Orthorhombic Nb2Ni2GeSi from first principles

The starting structure is a guess, made by putting other elements into another crystal's structure, and relaxing or resizing it with learned potentials.

Structure relaxed by r2SCAN in the program VASP. Relaxed separately: the machine-learned potential PET-OMat-S.

Computing times, on virtual CPUs of a shared Intel Xeon server
Method | k-points | One run
r2SCAN (VASP) | 9×5×6 | not given
r2SCAN (GPAW) | 9×5×6 | 6.5 min on 8 CPUs
OFR2 (VASP) | 9×5×6 | not given
LAK (VASP) | 9×5×6 | not given
PET-OMat-S | n/a | under 1 s on 1 CPU
One run is the wall time to compute the 12-atom cell from scratch, at fixed geometry with those k-points, plus any analysis of its bands, orbitals and charges, which differs between methods.

The properties listed below are for a state with no moment on Ni. The density of states is a broadened average over interpolated bands, and can be 20% or more from the value at the Fermi level itself.

The crystal is orthorhombic, Pmc21 (No. 26), with a = 3.704 Å, b = 7.119 Å, c = 6.259 Å. Its sites are Si 2b (1/2, 0.133, 0.702); Ni 2a (0, 0.689, 0.139), 2b (1/2, 0.175, 0.331); Ge 2a (0, 0.368, 0.263); Nb 2a (0, 0.073, 0.000), 2b (1/2, 0.576, 0.462).

Property | Method and value
Formation energy (eV/atom) | r2SCAN gives −0.649, PET-OMat-S gives −0.615
Volume per atom (Å³) | r2SCAN gives 13.76, PET-OMat-S gives 14.03
Bulk modulus (GPa) | PET-OMat-S gives 194
Density of states within 0.4 eV of E_F (states/eV per atom) | r2SCAN gives 0.59

It has no band gap in r2SCAN, and the states at the Fermi level are mainly Ni d and Nb d.

At 0 K, PET-OMat-S finds no imaginary vibration in a supercell of 48 atoms.